Relaxed surfaces of ZnMoO4 (P2/c)

Miller indices refer to the conventional cell with roughly a = 4.7 Å, b = 5.7 Å, c = 4.9 Å, beta = 90.3°. A slab's termination, or an adsorbate's site, needn't be the most stable one. Unless it was free, the lattice is the bulk crystal's, which may come from another functional.

A (010) slab (4 Mo, 16 O and 4 Zn atoms), relaxed in r2SCAN+rVV10:
24
Lattice="4.6597 0 0 -0.0014 4.8597 0 0 0 24.6104" pbc="T T F"
O 3.532 2.756 7.27
O 1.125 4.533 7.27
Zn 2.329 1.215 7.856
Mo -0.001 3.645 8.298
O 3.624 0.248 8.867
O 1.035 2.181 8.867
O 3.634 2.699 10.034
O 1.023 4.591 10.034
Mo 0 1.215 10.552
Zn 2.329 3.645 11.219
O 3.471 0.451 11.623
O 1.188 1.979 11.623
O 3.47 2.88 12.988
O 1.187 4.409 12.988
Zn 2.329 1.215 13.391
Mo -0.001 3.645 14.059
O 3.635 0.269 14.577
O 1.024 2.161 14.577
O 3.623 2.678 15.744
O 1.034 4.611 15.744
Mo 0 1.215 16.313
Zn 2.329 3.645 16.755
O 3.533 0.327 17.34
O 1.126 2.103 17.34

A (010) slab with CO added as an adsorbate (1 C, 8 Mo, 33 O and 8 Zn atoms), relaxed in r2SCAN+rVV10 with the first 24 atoms held:
50
Lattice="4.6583 4.8597 0 -4.6611 4.8597 0 0 0 24.6104" pbc="T T F"
O -1.127 2.756 6.02
O -3.535 4.533 6.02
O 1.125 4.533 6.02
O -1.129 7.616 6.02
Zn -2.332 6.075 6.606
Zn 2.328 6.075 6.606
Mo -0.001 3.645 7.048
Mo -0.002 8.504 7.048
O 1.035 2.181 7.617
O -1.037 5.108 7.617
O 3.622 5.108 7.617
O 1.034 7.041 7.617
O -1.025 2.699 8.784
O -3.636 4.591 8.784
O 1.023 4.591 8.784
O -1.027 7.558 8.784
Mo 0 1.215 9.302
Mo -0.002 6.075 9.302
Zn -2.331 3.645 9.969
Zn 2.329 3.645 9.969
O 1.188 1.979 10.373
O -1.19 5.31 10.373
O 3.47 5.31 10.373
O 1.187 6.839 10.373
O -1.183 2.891 11.729
O 1.194 4.415 11.746
O -1.195 7.732 11.732
O -3.475 4.401 11.754
Zn -2.332 6.066 12.144
Zn 2.319 6.088 12.133
Mo 0.002 3.645 12.809
Mo -0.022 8.502 12.814
O 1.02 2.158 13.319
O -1.013 5.135 13.334
O 3.623 5.134 13.306
O 1.016 7.013 13.335
O -1.047 2.706 14.467
O -3.654 4.609 14.503
O 1.053 4.602 14.542
O -1.045 7.544 14.492
Mo -0.025 1.228 15.039
Mo 0.014 6.077 15.059
Zn -2.329 3.669 15.486
Zn 2.353 3.619 15.612
O 1.072 2.083 16.104
O -1.135 5.212 16.095
O 3.482 5.28 16.082
O 1.108 6.996 16.104
C -1.557 7.905 17.707
O -1.196 7.603 18.727

A (010) slab (8 Mo, 32 O and 8 Zn atoms), relaxed in HSE06+D4 with the first 24 atoms held:
48
Lattice="4.6583 4.8597 0 -4.6611 4.8597 0 0 0 24.6104" pbc="T T F"
O -1.127 2.756 6.02
O -3.535 4.533 6.02
O 1.125 4.533 6.02
O -1.129 7.616 6.02
Zn -2.332 6.075 6.606
Zn 2.328 6.075 6.606
Mo -0.001 3.645 7.048
Mo -0.002 8.504 7.048
O 1.035 2.181 7.617
O -1.037 5.108 7.617
O 3.622 5.108 7.617
O 1.034 7.041 7.617
O -1.025 2.699 8.784
O -3.636 4.591 8.784
O 1.023 4.591 8.784
O -1.027 7.558 8.784
Mo 0 1.215 9.302
Mo -0.002 6.075 9.302
Zn -2.331 3.645 9.969
Zn 2.329 3.645 9.969
O 1.188 1.979 10.373
O -1.19 5.31 10.373
O 3.47 5.31 10.373
O 1.187 6.839 10.373
O -1.176 2.886 11.775
O -3.486 4.403 11.775
O 1.174 4.403 11.775
O -1.177 7.746 11.775
Zn -2.332 6.075 12.183
Zn 2.328 6.075 12.183
Mo -0.001 3.645 12.83
Mo -0.002 8.504 12.83
O 1.011 2.17 13.344
O -1.013 5.12 13.344
O 3.647 5.12 13.344
O 1.01 7.03 13.344
O -1.028 2.673 14.51
O -3.634 4.617 14.51
O 1.026 4.617 14.51
O -1.029 7.533 14.51
Mo 0 1.215 15.068
Mo -0.002 6.075 15.068
Zn -2.331 3.645 15.501
Zn 2.329 3.645 15.501
O 1.111 2.087 16.09
O -1.113 5.203 16.09
O 3.547 5.203 16.09
O 1.11 6.946 16.09

A (010) slab with CO added as an adsorbate (1 C, 8 Mo, 33 O and 8 Zn atoms), relaxed in HSE06+D4 with the first 24 atoms held:
50
Lattice="4.6583 4.8597 0 -4.6611 4.8597 0 0 0 24.6104" pbc="T T F"
O -1.127 2.756 6.02
O -3.535 4.533 6.02
O 1.125 4.533 6.02
O -1.129 7.616 6.02
Zn -2.332 6.075 6.606
Zn 2.328 6.075 6.606
Mo -0.001 3.645 7.048
Mo -0.002 8.504 7.048
O 1.035 2.181 7.617
O -1.037 5.108 7.617
O 3.622 5.108 7.617
O 1.034 7.041 7.617
O -1.025 2.699 8.784
O -3.636 4.591 8.784
O 1.023 4.591 8.784
O -1.027 7.558 8.784
Mo 0 1.215 9.302
Mo -0.002 6.075 9.302
Zn -2.331 3.645 9.969
Zn 2.329 3.645 9.969
O 1.188 1.979 10.373
O -1.19 5.31 10.373
O 3.47 5.31 10.373
O 1.187 6.839 10.373
O -1.17 2.897 11.761
O -3.492 4.394 11.782
O 1.176 4.409 11.776
O -1.181 7.74 11.764
Zn -2.333 6.067 12.18
Zn 2.32 6.087 12.169
Mo 0.001 3.646 12.828
Mo -0.02 8.501 12.831
O 1.009 2.169 13.333
O -1.008 5.123 13.348
O 3.633 5.121 13.324
O 1.005 7.024 13.348
O -1.037 2.694 14.481
O -3.661 4.613 14.511
O 1.038 4.61 14.544
O -1.037 7.535 14.504
Mo -0.024 1.224 15.044
Mo 0.01 6.077 15.063
Zn -2.329 3.667 15.475
Zn 2.343 3.62 15.587
O 1.065 2.064 16.098
O -1.119 5.224 16.095
O 3.505 5.278 16.081
O 1.094 6.971 16.101
C -1.599 7.935 17.795
O -1.269 7.665 18.828
